Relaxed structures: C2/m NbSb2(001) on Pm-3m ScPt(110)

3 cells of NbSb2(001) on 4 of ScPt(110), with [1-10] along [1-11]; the film is strained by +4.5% and +3.6% in the plane and −2.7% along its normal. The learned potential PET-MAD placed the film on the substrate, for up to three pairs of terminations. DFT then relaxed up to 6 Å on each side of the interface, with the rest of the substrate held and the rest of the film rigid, and the same atoms of each slab alone.

The interface (12 Nb, 20 Pt, 24 Sb and 20 Sc atoms), relaxed in r2SCAN+rVV10:
76
Lattice="3.2821 4.6415 0 -9.8462 4.6415 0 0 0 38.4" pbc="T T F"
Sc -6.561 4.632 7.397
Sc -3.279 4.632 7.397
Sc 0.003 4.632 7.397
Sc -6.561 9.274 7.397
Pt -1.641 2.309 7.654
Pt -8.205 6.95 7.654
Pt -4.923 6.95 7.654
Pt -1.641 6.95 7.654
Sc -3.282 2.311 9.743
Sc 0 2.311 9.743
Pt -8.209 4.631 9.698
Pt -4.927 4.631 9.698
Pt -1.645 4.631 9.698
Pt 1.637 4.631 9.698
Sc -6.564 6.952 9.743
Sc -3.282 6.952 9.743
Sc 0 0 12.032
Pt -4.923 2.321 12.032
Pt -1.641 2.321 12.032
Pt 1.641 2.321 12.032
Sc -6.564 4.641 12.032
Sc -3.282 4.641 12.032
Sc 0 4.641 12.032
Pt -4.923 6.962 12.032
Sc -0.133 2.28 14.309
Pt 1.631 4.562 14.344
Pt -8.279 4.658 14.275
Pt -1.662 4.677 14.317
Sc -6.555 6.966 14.298
Sc -3.196 7.031 14.316
Sc -3.282 2.325 14.388
Pt -4.837 4.707 14.359
Pt 1.406 2.175 16.346
Pt -4.667 7.001 16.458
Sc 0.081 4.708 16.628
Sc -6.558 4.885 16.57
Pt -1.512 2.488 16.69
Sc -3.278 4.596 16.696
Pt -1.659 6.95 16.657
Sc -6.584 8.87 16.832
Nb 0.492 1.971 18.783
Nb -3.748 7.701 18.851
Nb -1.634 4.929 19.025
Sb -4.104 3.106 19.262
Sb 1.34 4.711 19.322
Sb -6.386 6.072 19.26
Sb -8.79 4.425 20.787
Sb -1.123 2.904 20.988
Sb -3.347 5.958 21.029
Nb 1.796 2.618 21.395
Nb -5.871 4.182 21.416
Nb -0.353 5.752 21.436
Sb -3.989 3.16 23.389
Sb 1.481 4.707 23.389
Sb -6.177 6.254 23.389
Sb 0.508 1.753 23.886
Sb -1.68 4.847 23.886
Sb -3.868 7.941 23.886
Nb 0.184 3.834 25.826
Nb -7.474 5.382 25.826
Nb -2.004 6.929 25.826
Sb -2.318 2.046 26.383
Sb -4.505 5.14 26.383
Sb -6.694 8.235 26.383
Sb 0.732 1.896 27.971
Sb -6.927 3.443 27.971
Sb -1.456 4.99 27.971
Nb -3.957 3.214 28.498
Nb 1.513 4.762 28.498
Nb -6.145 6.309 28.498
Sb -2.086 2.221 30.491
Sb -4.274 5.315 30.491
Sb -6.462 8.41 30.491
Sb -4.965 2.507 31.092
Sb 0.505 4.054 31.092
Sb -7.153 5.601 31.092

The strained slab of C2/m NbSb2(001) alone (12 Nb and 24 Sb atoms), relaxed in r2SCAN+rVV10:
36
Lattice="3.2821 4.6415 0 -9.8462 4.6415 0 0 0 25.6" pbc="T T F"
Nb 0.713 1.923 6.789
Sb -4.089 3.167 6.751
Nb -6.945 3.47 6.789
Sb 1.382 4.714 6.751
Nb -1.475 5.018 6.789
Sb -6.277 6.261 6.751
Sb -1.181 2.909 8.622
Sb -8.839 4.457 8.622
Sb -3.369 6.004 8.622
Nb 1.785 2.686 9.066
Nb -5.874 4.234 9.066
Nb -0.404 5.781 9.066
Sb -4.008 3.211 11.089
Sb 1.462 4.758 11.089
Sb -6.196 6.305 11.089
Sb 0.489 1.804 11.586
Sb -1.699 4.898 11.586
Sb -3.887 7.993 11.586
Nb 0.166 3.886 13.526
Nb -7.493 5.433 13.526
Nb -2.022 6.98 13.526
Sb -2.336 2.097 14.084
Sb -4.524 5.191 14.084
Sb -6.712 8.286 14.084
Sb 0.713 1.947 15.672
Sb -6.945 3.494 15.672
Sb -1.475 5.041 15.672
Nb -3.976 3.265 16.198
Nb 1.494 4.813 16.198
Nb -6.164 6.36 16.198
Sb -2.104 2.272 18.191
Sb -4.293 5.367 18.191
Sb -6.481 8.461 18.191
Sb -4.984 2.558 18.792
Sb 0.487 4.105 18.792
Sb -7.172 5.652 18.792

The interface (12 Nb, 20 Pt, 24 Sb and 20 Sc atoms), relaxed in r2SCAN+rVV10:
76
Lattice="3.2821 4.6415 0 -9.8462 4.6415 0 0 0 38.4" pbc="T T F"
Sc -6.561 4.632 6.902
Sc -3.279 4.632 6.902
Sc 0.003 4.632 6.902
Sc -6.561 9.274 6.902
Pt -1.641 2.309 7.159
Pt -8.205 6.95 7.159
Pt -4.923 6.95 7.159
Pt -1.641 6.95 7.159
Sc -3.282 2.311 9.248
Sc 0 2.311 9.248
Pt -8.209 4.631 9.203
Pt -4.927 4.631 9.203
Pt -1.645 4.631 9.203
Pt 1.637 4.631 9.203
Sc -6.564 6.952 9.248
Sc -3.282 6.952 9.248
Sc 0 0 11.537
Pt -4.923 2.321 11.537
Pt -1.641 2.321 11.537
Pt 1.641 2.321 11.537
Sc -6.564 4.641 11.537
Sc -3.282 4.641 11.537
Sc 0 4.641 11.537
Pt -4.923 6.962 11.537
Sc -3.291 2.346 13.768
Sc -0.029 2.31 13.783
Sc -6.555 6.958 13.817
Sc -3.267 6.996 13.839
Pt -8.212 4.647 13.885
Pt -1.653 4.684 13.863
Pt 1.652 4.61 13.959
Pt -4.913 4.678 14.024
Pt -1.692 2.54 15.87
Pt -1.539 6.803 15.936
Pt -8.212 6.892 15.888
Pt -4.966 7.047 15.946
Sc 0.017 4.573 16.219
Sc 0.008 0.055 16.287
Sc -6.556 4.581 16.329
Sc -3.272 4.774 16.334
Sb -6.704 6.957 18.124
Sb -1.527 1.512 18.286
Sb -4.983 3.211 18.383
Nb -5.191 5.517 20.053
Nb 2.526 4.135 20.158
Nb -3.028 2.624 20.261
Sb -7.71 3.808 20.597
Sb -2.274 5.396 20.637
Sb 0.096 2.408 20.717
Sb 0.79 5.235 22.246
Sb -6.838 6.733 22.202
Sb -4.727 3.712 22.311
Nb -9.383 4.942 22.734
Nb -1.771 3.468 22.775
Nb -3.942 6.53 22.75
Sb 0.119 2.42 24.721
Sb -7.539 3.967 24.721
Sb -2.069 5.514 24.721
Sb -3.042 2.56 25.218
Sb 2.428 4.107 25.218
Sb -5.23 5.654 25.218
Nb -1.196 1.53 27.193
Nb -3.384 4.624 27.193
Nb -5.572 7.719 27.193
Sb -5.89 2.855 27.582
Sb -0.419 4.403 27.582
Sb -8.078 5.95 27.582
Sb -2.942 2.616 29.342
Sb 2.528 4.163 29.342
Sb -5.13 5.711 29.342
Nb 0.111 2.457 29.63
Nb -7.548 4.004 29.63
Nb -2.077 5.551 29.63
Sb -1.344 3.752 31.587
Sb -9.002 5.299 31.587
Sb -3.532 6.846 31.587

The strained slab of C2/m NbSb2(001) alone (12 Nb and 24 Sb atoms), relaxed in r2SCAN+rVV10:
36
Lattice="3.2821 4.6415 0 -9.8462 4.6415 0 0 0 26.88" pbc="T T F"
Sb -1.532 1.254 6.809
Sb -3.724 4.345 6.81
Sb -5.912 7.441 6.81
Nb -2.974 2.558 8.756
Nb 2.496 4.107 8.756
Nb -5.162 5.653 8.755
Sb 0.055 2.378 9.041
Sb -7.603 3.925 9.04
Sb -2.133 5.472 9.04
Sb -4.682 3.667 10.828
Sb 0.788 5.215 10.828
Sb -6.87 6.762 10.828
Nb -1.746 3.423 11.184
Nb -9.404 4.969 11.184
Nb -3.934 6.517 11.183
Sb 0.132 2.41 13.184
Sb -7.526 3.957 13.184
Sb -2.056 5.505 13.184
Sb -3.029 2.55 13.681
Sb 2.441 4.097 13.681
Sb -5.217 5.645 13.681
Nb -1.183 1.52 15.656
Nb -3.371 4.615 15.656
Nb -5.559 7.709 15.656
Sb -5.877 2.846 16.046
Sb -0.406 4.393 16.046
Sb -8.065 5.94 16.046
Sb -2.929 2.607 17.805
Sb 2.541 4.154 17.805
Sb -5.117 5.701 17.805
Nb 0.124 2.447 18.093
Nb -7.535 3.994 18.093
Nb -2.064 5.542 18.093
Sb -1.331 3.742 20.05
Sb -8.989 5.289 20.05
Sb -3.519 6.836 20.05

The interface (12 Nb, 20 Pt, 24 Sb and 20 Sc atoms), relaxed in r2SCAN+rVV10:
76
Lattice="3.2821 4.6415 0 -9.8462 4.6415 0 0 0 38.4" pbc="T T F"
Sc -6.561 4.632 7.614
Sc -3.279 4.632 7.614
Sc 0.003 4.632 7.614
Sc -6.561 9.274 7.614
Pt -1.641 2.309 7.871
Pt -8.205 6.95 7.871
Pt -4.923 6.95 7.871
Pt -1.641 6.95 7.871
Pt -8.209 4.631 9.915
Pt -4.927 4.631 9.915
Pt -1.645 4.631 9.915
Pt 1.637 4.631 9.915
Sc -3.282 2.311 9.96
Sc 0 2.311 9.96
Sc -6.564 6.952 9.96
Sc -3.282 6.952 9.96
Sc 0 0 12.249
Pt -4.923 2.321 12.249
Pt -1.641 2.321 12.249
Pt 1.641 2.321 12.249
Sc -6.564 4.641 12.249
Sc -3.282 4.641 12.249
Sc 0 4.641 12.249
Pt -4.923 6.962 12.249
Sc -3.306 2.297 14.5
Sc 0.045 2.315 14.538
Pt 1.657 4.604 14.515
Sc -6.574 6.922 14.537
Pt -8.137 4.613 14.588
Pt -1.69 4.618 14.619
Sc -3.322 6.883 14.587
Pt -4.953 4.545 14.687
Pt -1.692 2.32 16.541
Pt -1.562 6.869 16.702
Pt -5.112 6.987 16.697
Sc 0.019 0.059 16.812
Pt -8.115 6.765 16.804
Sc 0.063 4.553 16.882
Sc -6.614 4.395 17.006
Sc -3.237 4.657 17.068
Sb -3.116 2.21 18.998
Sb 2.029 3.72 19.099
Sb -5.143 5.593 19.176
Sb -2.848 7.147 19.435
Sb -8.549 5.429 19.473
Sb -0.959 3.982 19.598
Nb -6.638 4.561 21.402
Nb 0.954 2.865 21.475
Nb -1.169 6.082 21.487
Sb -1.551 1.128 22.021
Sb -3.695 4.286 22.034
Sb -5.916 7.377 22.025
Sb -0.688 4.088 23.611
Sb -8.319 5.63 23.611
Sb -2.883 7.223 23.572
Nb -3.223 2.299 24.151
Nb 2.247 3.846 24.151
Nb -5.411 5.393 24.151
Sb -1.358 1.28 26.094
Sb -3.546 4.374 26.094
Sb -5.734 7.468 26.094
Sb 0.951 2.967 26.591
Sb -6.707 4.514 26.591
Sb -1.237 6.061 26.591
Nb -4.857 3.487 28.587
Nb 0.613 5.035 28.587
Nb -7.045 6.582 28.587
Sb -1.85 3.293 29.015
Sb -9.508 4.84 29.015
Sb -4.038 6.388 29.015
Nb -1.503 1.219 30.871
Sb 1.072 3.043 30.855
Nb -3.691 4.313 30.871
Sb -6.586 4.59 30.855
Sb -1.116 6.137 30.855
Nb -5.879 7.407 30.871

The strained slab of C2/m NbSb2(001) alone (12 Nb and 24 Sb atoms), relaxed in r2SCAN+rVV10:
36
Lattice="3.2821 4.6415 0 -9.8462 4.6415 0 0 0 25.6" pbc="T T F"
Sb -3.568 2.051 6.809
Sb 1.903 3.599 6.81
Sb -5.755 5.146 6.809
Sb -0.913 3.93 7.494
Sb -8.57 5.478 7.493
Sb -3.101 7.024 7.494
Nb 1.015 2.973 9.418
Nb -6.643 4.52 9.418
Nb -1.173 6.067 9.418
Sb -1.509 1.19 9.909
Sb -3.697 4.285 9.91
Sb -5.885 7.379 9.909
Sb -0.646 4.127 11.558
Sb -8.304 5.674 11.558
Sb -2.834 7.221 11.558
Nb -3.178 2.338 12.067
Nb 2.293 3.885 12.067
Nb -5.366 5.432 12.067
Sb -1.313 1.319 14.01
Sb -3.501 4.413 14.01
Sb -5.689 7.508 14.01
Sb 0.997 3.006 14.507
Sb -6.661 4.553 14.507
Sb -1.191 6.1 14.507
Nb -4.812 3.527 16.503
Nb 0.658 5.074 16.503
Nb -7 6.621 16.503
Sb -1.804 3.333 16.931
Sb -9.463 4.88 16.931
Sb -3.993 6.427 16.931
Nb -1.457 1.258 18.787
Sb 1.118 3.082 18.771
Nb -3.645 4.353 18.787
Sb -6.54 4.629 18.771
Sb -1.07 6.176 18.771
Nb -5.833 7.447 18.787
